Relaxed point defects in ZnMgAs2 (Pca21)

Each is one defect in a periodic cell, named by the atoms that it adds and removes. Nearby atoms may have rearranged, and its site needn't be the most stable one. Unless it was free, the lattice is the bulk crystal's, which may come from another functional.

As in place of one Mg atom (As25Mg11Zn12, charge +3), relaxed in r2SCAN:
48
Lattice="7.5953 -5.6422 0 0 -5.6422 7.7297 -7.5953 -5.6422 -7.7297" pbc="T T T"
As -7.185 -6.232 -7.054
Mg -1.053 -9.63 -6.567
Mg -4.9 -7.435 -6.47
Zn -0.812 -12.524 -4.959
Zn -0.765 -6.991 -4.831
Zn -4.512 -4.323 -4.825
As 0.762 -9.065 -4.652
As -3.064 -7.872 -4.615
As -0.42 -10.685 -3.229
As -4.158 -6.226 -3.192
As -0.357 -5.085 -3.169
Mg 1.044 -12.896 -2.764
Mg -2.81 -9.685 -2.664
Mg 1.157 -7.319 -2.656
Mg -2.679 -3.994 -2.637
Zn 0.946 -10.077 -1.242
Zn -3.102 -12.568 -1.101
Zn 4.659 -6.824 -1.059
Zn 0.839 -4.351 -1.064
Zn -6.786 -10.055 -1.03
Zn -3.091 -6.854 -1.025
As -0.774 -13.465 -0.852
As 3.102 -9.04 -0.796
As -0.798 -7.867 -0.757
As -0.705 -2.226 -0.768
As -4.561 -8.985 -0.686
As 0.254 -11.853 0.643
As -3.435 -10.67 0.633
As 4.155 -10.692 0.653
As 0.372 -6.292 0.659
As 4.203 -5.051 0.694
As -1.056 -9.765 0.936
Mg 2.769 -7.271 1.138
Mg -1.08 -4.044 1.163
Mg 2.742 -12.85 1.311
Zn 3.047 -10.033 2.786
Zn -0.791 -6.834 2.849
Zn 2.97 -4.411 2.806
As 0.641 -9.191 3
As 0.706 -3.4 3.019
As 4.497 -7.87 3.081
As -3.026 -7.821 3.121
As 3.438 -11.856 4.543
As 3.337 -6.274 4.503
As -0.34 -5.003 4.536
Mg 4.887 -9.652 5.039
Mg 0.984 -7.259 5.055
As 3.118 -9.08 6.958

As in place of one Mg atom (As25Mg11Zn12, charge -1), loosely relaxed in r2SCAN:
48
Lattice="7.5953 -5.6422 0 0 -5.6422 7.7297 -7.5953 -5.6422 -7.7297" pbc="T T T"
As -7.213 -6.24 -7.059
Mg -1.051 -9.638 -6.544
Mg -4.879 -7.316 -6.513
Zn -0.775 -6.796 -4.99
Zn -4.619 -4.342 -4.953
Zn -0.797 -12.496 -4.911
As -3.054 -7.813 -4.666
As 0.698 -9.016 -4.62
As -0.362 -10.692 -3.171
As -4.163 -6.179 -3.227
As -0.409 -5.005 -3.226
Mg -2.742 -3.882 -2.777
Mg 1.078 -12.921 -2.709
Mg -2.72 -9.644 -2.722
Mg 1.076 -7.246 -2.617
Zn -3.002 -12.565 -1.072
Zn -6.847 -10.035 -1.067
Zn -3.083 -6.814 -1.051
Zn 4.603 -6.842 -1.088
Zn 0.88 -4.468 -1.143
Zn 0.767 -10.078 -0.949
As -4.584 -9.012 -0.923
As -0.715 -13.544 -0.842
As 3.078 -9.057 -0.819
As -0.728 -2.228 -0.792
As 3.078 -3.395 -0.729
As -0.874 -7.942 -0.647
As -3.529 -10.664 0.507
As 0.419 -11.977 0.626
As 0.377 -6.268 0.633
As 4.134 -10.693 0.687
As 4.178 -5.047 0.707
Mg 2.751 -7.315 1.139
Mg -1.056 -4.051 1.12
Mg 2.74 -12.964 1.182
As -1.479 -9.502 1.298
As -2.873 -7.995 2.753
Zn 3.005 -4.369 2.816
Zn 3.036 -10.076 2.918
Zn -0.696 -6.864 2.864
As 0.706 -3.41 3.039
As 4.53 -7.85 3.072
As 0.843 -9.013 3.177
As 3.45 -6.208 4.518
As -0.385 -5.028 4.524
As 3.383 -11.889 4.611
Mg 4.804 -9.69 5.078
Mg 1.11 -7.251 5.108

As in place of one Mg atom (As25Mg11Zn12, charge +2, atomic moments summing to 0.6 μB), relaxed in r2SCAN:
48
Lattice="7.5953 -5.6422 0 0 -5.6422 7.7297 -7.5953 -5.6422 -7.7297" pbc="T T T"
As -7.187 -6.234 -7.062
Mg -1.054 -9.616 -6.569
Mg -4.891 -7.425 -6.516
Zn -0.785 -12.509 -4.953
Zn -4.511 -4.335 -4.88
Zn -0.764 -6.957 -4.838
As 0.767 -9.042 -4.662
As -3.064 -7.862 -4.64
As -0.401 -10.667 -3.23
As -4.161 -6.218 -3.215
As -0.351 -5.09 -3.16
Mg 1.045 -12.9 -2.752
Mg -2.796 -9.667 -2.674
Mg -2.682 -3.994 -2.673
Mg 1.148 -7.303 -2.643
Zn 0.914 -10.034 -1.2
Zn -3.105 -12.568 -1.117
Zn 4.661 -6.835 -1.051
Zn -6.814 -10.047 -1.042
Zn -3.088 -6.849 -1.043
Zn 0.829 -4.415 -1.039
As -0.789 -13.443 -0.855
As 3.114 -9.046 -0.796
As 3.095 -3.459 -0.795
As -0.7 -2.238 -0.771
As -4.605 -8.965 -0.749
As -0.814 -7.913 -0.74
As 0.198 -11.794 0.634
As -3.504 -10.683 0.562
As 4.145 -10.705 0.664
As 0.363 -6.321 0.679
As 4.2 -5.055 0.687
As -1.192 -9.741 1.022
Mg 2.774 -7.287 1.156
Mg -1.076 -4.063 1.166
Mg 2.705 -12.86 1.281
Zn 3.074 -10.035 2.838
Zn 2.981 -4.41 2.803
Zn -0.753 -6.895 2.877
As 0.713 -3.411 3.024
As 0.761 -9.139 3.127
As 4.538 -7.861 3.076
As -3.026 -7.835 3.091
As 3.459 -11.876 4.548
As 3.375 -6.253 4.485
As -0.332 -5.024 4.536
Mg 4.903 -9.656 5.047
Mg 1.052 -7.269 5.094

As in place of one Zn atom (As25Mg12Zn11, charge +1), loosely relaxed in r2SCAN:
48
Lattice="7.5953 -5.6422 0 0 -5.6422 7.7297 -7.5953 -5.6422 -7.7297" pbc="T T T"
As -7.252 -6.235 -7.026
Mg -4.849 -7.224 -6.576
Mg -1.108 -9.64 -6.502
Zn -4.529 -4.374 -4.946
Zn -0.719 -12.56 -4.847
As -3.043 -7.987 -4.73
As 0.742 -9.085 -4.581
Zn -0.811 -6.977 -4.643
As -4.177 -6.286 -3.344
As -0.355 -5.005 -3.181
As -0.328 -10.684 -3.097
Mg 1.186 -13.173 -2.699
Mg -2.755 -4.025 -2.666
Mg -2.725 -9.635 -2.607
Mg 1.11 -7.268 -2.597
As 1.376 -10.901 -1.164
Zn -3.001 -6.793 -1.162
Zn 4.703 -6.613 -1.126
Zn -2.984 -12.515 -1.042
Zn -6.803 -10.059 -0.999
Zn 0.804 -4.33 -1.048
As -0.787 -7.761 -0.874
As -0.704 -13.51 -0.772
As -4.546 -9.036 -0.798
As 2.93 -9.043 -0.781
As -0.759 -2.169 -0.818
As -3.378 -10.66 0.627
As 4.111 -10.671 0.626
As 0.259 -6.17 0.642
As 4.125 -5.023 0.679
As 0.336 -12.033 0.841
Mg -0.934 -9.653 0.91
Mg -1.14 -3.949 1.125
Mg 2.798 -12.954 1.17
Mg 2.632 -7.195 1.178
Zn 2.972 -9.993 2.806
Zn -0.798 -6.861 2.808
Zn 2.984 -4.396 2.88
As 0.668 -9.062 2.989
As 4.523 -7.818 3.013
As 0.679 -3.479 3.026
As -3.06 -7.834 3.106
As 3.408 -11.847 4.514
As 3.431 -6.242 4.531
As -0.386 -5.047 4.571
Mg 4.839 -9.589 4.994
Mg 1.053 -7.299 4.998
As 3.081 -9.018 6.94

As in place of one Zn atom (As25Mg12Zn11, charge +3), relaxed in r2SCAN:
48
Lattice="7.5953 -5.6422 0 0 -5.6422 7.7297 -7.5953 -5.6422 -7.7297" pbc="T T T"
As -7.225 -6.242 -7.107
Mg -1.058 -9.645 -6.581
Mg -4.889 -7.311 -6.594
Zn -0.724 -12.653 -5.029
Zn -4.583 -4.397 -4.937
Zn -0.913 -6.89 -4.78
As -3.132 -7.872 -4.655
As 0.728 -9.026 -4.637
As -0.318 -10.635 -3.158
As -4.213 -6.227 -3.226
As -0.385 -5.007 -3.215
Mg 1.089 -13.032 -2.758
Mg -2.76 -9.654 -2.663
Mg 1.09 -7.161 -2.728
Mg -2.748 -4.013 -2.692
Zn -3.032 -12.518 -1.066
Zn -6.811 -10.028 -1.072
Zn -3.238 -6.916 -1.062
Zn 4.765 -6.631 -1.115
Zn 0.83 -4.405 -1.043
As 0.741 -9.974 -0.922
As -0.718 -13.444 -0.842
As -4.549 -9.076 -0.779
As -0.693 -7.882 -0.808
As -0.729 -2.237 -0.833
As 3.064 -9.122 -0.701
As 0.413 -6.286 0.65
As 0.324 -11.918 0.699
As 4.131 -10.788 0.684
As -3.454 -10.715 0.655
As 4.178 -4.999 0.658
Mg -1.098 -4.067 1.102
Mg 2.702 -13.013 1.229
Mg 2.811 -7.223 1.188
Mg -1.204 -9.617 1.335
Zn -0.748 -6.896 2.82
Zn 3.007 -4.397 2.827
Zn 3.042 -10.014 2.866
As 0.746 -9.074 3.028
As 0.704 -3.481 3
As -3.048 -7.864 3.078
As 4.58 -7.841 3.067
As 3.474 -11.879 4.534
As 3.442 -6.236 4.501
As -0.352 -5.066 4.531
Mg 4.912 -9.605 5.029
Mg 1.096 -7.3 5.026
As 3.088 -9.053 6.899

As in place of one Zn atom (As25Mg12Zn11, charge -1), loosely relaxed in r2SCAN:
48
Lattice="7.5953 -5.6422 0 0 -5.6422 7.7297 -7.5953 -5.6422 -7.7297" pbc="T T T"
As -7.153 -6.241 -6.948
Mg -4.752 -7.207 -6.56
Mg -1.098 -9.705 -6.474
Zn -4.57 -4.342 -5.015
Zn -0.722 -12.585 -4.786
As -3.065 -7.962 -4.657
As 0.684 -9.122 -4.572
Zn -0.837 -6.966 -4.639
As -4.245 -6.247 -3.374
As -0.314 -5.027 -3.17
As -0.377 -10.725 -3.068
Mg -2.702 -4.043 -2.817
Mg -2.735 -9.654 -2.594
Mg 1.125 -7.391 -2.568
Mg 1.127 -12.977 -2.542
Zn -3.102 -6.67 -1.188
Zn -2.976 -12.53 -1.055
Zn 4.685 -6.783 -1.085
As 1.134 -10.616 -0.961
Zn -6.801 -10.087 -0.984
As 3.196 -8.88 -0.959
Zn 0.806 -4.307 -1.025
As -0.9 -7.628 -0.941
As -4.549 -9.039 -0.821
As -0.766 -13.651 -0.746
As -0.66 -2.153 -0.732
As -3.292 -10.623 0.593
As 4.117 -10.564 0.603
As 0.284 -6.182 0.624
Mg -0.747 -9.689 0.692
As 4.15 -5.071 0.685
As 0.256 -12.231 0.942
Mg 2.773 -12.864 1.088
Mg 2.672 -7.264 1.097
Mg -1.082 -3.957 1.2
Zn 2.927 -10.024 2.77
Zn -0.799 -6.869 2.782
As 0.645 -9.061 2.946
Zn 2.992 -4.404 2.871
As -3.088 -7.806 3.016
As 4.51 -7.845 3.024
As 0.708 -3.453 3.142
As 3.381 -11.863 4.481
As 3.422 -6.268 4.538
As -0.403 -5.091 4.58
Mg 4.82 -9.65 5.015
Mg 1.038 -7.327 4.971
As 3.099 -9.043 6.969

As in place of one Zn atom (As25Mg12Zn11, charge -3), loosely relaxed in r2SCAN:
48
Lattice="7.5953 -5.6422 0 0 -5.6422 7.7297 -7.5953 -5.6422 -7.7297" pbc="T T T"
As -7.172 -6.243 -7.087
Mg -4.808 -7.248 -6.522
Mg -1.36 -9.429 -6.387
Zn -1.049 -12.361 -5.161
Zn -0.839 -6.963 -4.895
Zn -4.566 -4.445 -4.887
As 0.693 -9.163 -4.846
As -3.068 -7.956 -4.749
As -0.571 -10.718 -3.45
As -0.356 -5.135 -3.207
Mg 0.816 -12.846 -2.817
As -4.574 -5.859 -2.821
Mg -2.762 -9.524 -2.692
Mg 1.072 -7.567 -2.729
Mg -2.673 -4.008 -2.591
As 1.618 -9.87 -1.546
Zn 4.725 -6.913 -1.075
Zn 0.852 -4.443 -1.127
Zn -2.999 -12.525 -0.991
Zn -6.852 -9.999 -0.954
As -0.928 -7.676 -0.971
Zn -3.162 -6.753 -0.989
As -0.593 -2.249 -0.85
As -0.74 -13.539 -0.805
As -4.529 -9.066 -0.752
As 3.104 -3.47 -0.74
As 3.455 -8.97 -0.406
Mg -0.715 -9.735 0.632
As 0.352 -6.289 0.583
As 4.189 -5.193 0.629
As -3.318 -10.65 0.69
As 0.323 -12.049 0.802
As 4.322 -10.78 0.967
Mg -0.927 -4.003 1.163
Mg 2.704 -12.991 1.255
Mg 2.674 -7.253 1.364
Zn -0.846 -6.855 2.725
Zn 3.106 -4.396 2.829
Zn 2.933 -10.074 2.912
As 0.646 -9.111 2.957
As 0.782 -3.457 3.067
As 4.496 -7.954 3.193
As -3.068 -7.904 3.151
As -0.33 -5.094 4.522
As 3.384 -11.955 4.605
As 3.427 -6.269 4.598
Mg 1.055 -7.331 4.91
Mg 4.892 -9.764 5.115

As in place of one Zn atom (As25Mg12Zn11, charge -2, atomic moments summing to 0.5 μB), loosely relaxed in r2SCAN:
48
Lattice="7.5953 -5.6422 0 0 -5.6422 7.7297 -7.5953 -5.6422 -7.7297" pbc="T T T"
As -7.195 -6.25 -7.124
Mg -4.844 -7.29 -6.521
Mg -1.318 -9.457 -6.386
Zn -0.772 -6.92 -4.98
Zn -4.554 -4.442 -4.861
As 0.741 -9.108 -4.795
As -3.018 -7.925 -4.785
As -0.588 -10.696 -3.497
As -0.363 -5.127 -3.21
Mg 0.796 -12.863 -2.876
As -4.525 -5.959 -2.849
Mg -2.748 -9.474 -2.697
Mg 1.02 -7.5 -2.679
Mg -2.681 -4.032 -2.557
As 1.614 -9.986 -1.602
Zn 4.679 -6.932 -1.056
Zn 0.852 -4.444 -1.117
Zn -2.999 -12.527 -0.987
Zn -6.851 -9.97 -0.975
Zn -3.119 -6.799 -0.975
As -0.902 -7.763 -0.893
As -0.625 -2.251 -0.883
As -0.72 -13.496 -0.8
As 3.113 -3.472 -0.757
As -4.526 -9.07 -0.747
As 3.394 -9.012 -0.379
As 0.346 -6.286 0.605
As 4.191 -5.185 0.633
As 0.432 -11.925 0.651
As -3.386 -10.684 0.714
Mg -0.896 -9.714 0.847
As 4.326 -10.804 0.961
Mg -0.937 -3.989 1.155
Mg 2.724 -13.015 1.265
Mg 2.665 -7.24 1.37
Zn 6.504 -6.683 2.513
Zn -0.841 -6.845 2.759
Zn 3.125 -4.384 2.821
Zn 2.925 -10.088 2.904
As 0.654 -9.102 3
As 0.8 -3.463 3.033
As -3.063 -7.916 3.173
As 4.496 -7.947 3.182
As -0.313 -5.072 4.514
As 3.373 -11.97 4.614
As 3.455 -6.252 4.601
Mg 1.081 -7.299 4.938
Mg 4.89 -9.775 5.086
